Relaxed structures: RaCd2As2

In RaCd2As2, every As atom was replaced by P, Sb or Bi. Each began in the structure of RaCd2As2, and the atoms and the lattice relaxed within its symmetry.

RaCd2As2 (P-3m1), relaxed in SCAN (VASP):
{"group": "P-3m1", "cell": {"a": 4.56, "c": 7.92}, "sites": [["As", "2d", "1/3", "2/3", 0.7287], ["Cd", "2d", "1/3", "2/3", 0.3733], ["Ra", "1a", 0, 0, 0]]}

RaCd2As2 (P-3m1), relaxed in HISS (our DFT code):
{"group": "P-3m1", "cell": {"a": 4.557, "c": 7.931}, "sites": [["As", "2d", "1/3", "2/3", 0.7282], ["Cd", "2d", "1/3", "2/3", 0.374], ["Ra", "1a", 0, 0, 0]]}

RaCd2P2 (P-3m1), relaxed in SCAN (VASP):
{"group": "P-3m1", "cell": {"a": 4.435, "c": 7.788}, "sites": [["Cd", "2d", "1/3", "2/3", 0.3736], ["P", "2d", "1/3", "2/3", 0.7258], ["Ra", "1a", 0, 0, 0]]}

RaCd2Sb2 (P-3m1), relaxed in SCAN (VASP):
{"group": "P-3m1", "cell": {"a": 4.818, "c": 8.305}, "sites": [["Cd", "2d", "1/3", "2/3", 0.367], ["Ra", "1a", 0, 0, 0], ["Sb", "2d", "1/3", "2/3", 0.7265]]}

RaCd2Bi2 (P-3m1), relaxed in PBEsol (our DFT code):
{"group": "P-3m1", "cell": {"a": 4.917, "c": 8.308}, "sites": [["Bi", "2d", "1/3", "2/3", 0.734], ["Cd", "2d", "1/3", "2/3", 0.3706], ["Ra", "1a", 0, 0, 0]]}

RaCd2Bi2 (P-3m1), relaxed in SCAN (VASP):
{"group": "P-3m1", "cell": {"a": 4.937, "c": 8.388}, "sites": [["Bi", "2d", "1/3", "2/3", 0.7298], ["Cd", "2d", "1/3", "2/3", 0.3664], ["Ra", "1a", 0, 0, 0]]}

RaCd2Bi2 (P-3m1), relaxed in HISS (our DFT code):
{"group": "P-3m1", "cell": {"a": 4.936, "c": 8.461}, "sites": [["Bi", "2d", "1/3", "2/3", 0.7321], ["Cd", "2d", "1/3", "2/3", 0.3734], ["Ra", "1a", 0, 0, 0]]}

RaCd2Bi2 (P-3m1), relaxed in HSE06 (our DFT code):
{"group": "P-3m1", "cell": {"a": 4.966, "c": 8.458}, "sites": [["Bi", "2d", "1/3", "2/3", 0.7328], ["Cd", "2d", "1/3", "2/3", 0.3722], ["Ra", "1a", 0, 0, 0]]}

RaCd2Sb2 (P-3m1), held on the lattice of RaCd2As2, relaxed in r2SCAN (our DFT code):
{"group": "P-3m1", "cell": {"a": 4.58, "c": 7.942}, "sites": [["Cd", "2d", "1/3", "2/3", 0.3733], ["Ra", "1a", 0, 0, 0], ["Sb", "2d", "1/3", "2/3", 0.7352]]}

RaCd2Sb2 (P-3m1), held on the lattice of RaCd2As2, relaxed in PBEsol (our DFT code):
{"group": "P-3m1", "cell": {"a": 4.526, "c": 7.821}, "sites": [["Cd", "2d", "1/3", "2/3", 0.3732], ["Ra", "1a", 0, 0, 0], ["Sb", "2d", "1/3", "2/3", 0.7377]]}

RaCd2Sb2 (P-3m1), held on the lattice of RaCd2As2, relaxed in SCAN (VASP):
{"group": "P-3m1", "cell": {"a": 4.56, "c": 7.919}, "sites": [["Cd", "2d", "1/3", "2/3", 0.3719], ["Ra", "1a", 0, 0, 0], ["Sb", "2d", "1/3", "2/3", 0.7345]]}

RaCd2Sb2 (P-3m1), held on the lattice of RaCd2As2, relaxed in HSE06 (our DFT code):
{"group": "P-3m1", "cell": {"a": 4.579, "c": 7.934}, "sites": [["Cd", "2d", "1/3", "2/3", 0.3734], ["Ra", "1a", 0, 0, 0], ["Sb", "2d", "1/3", "2/3", 0.7363]]}
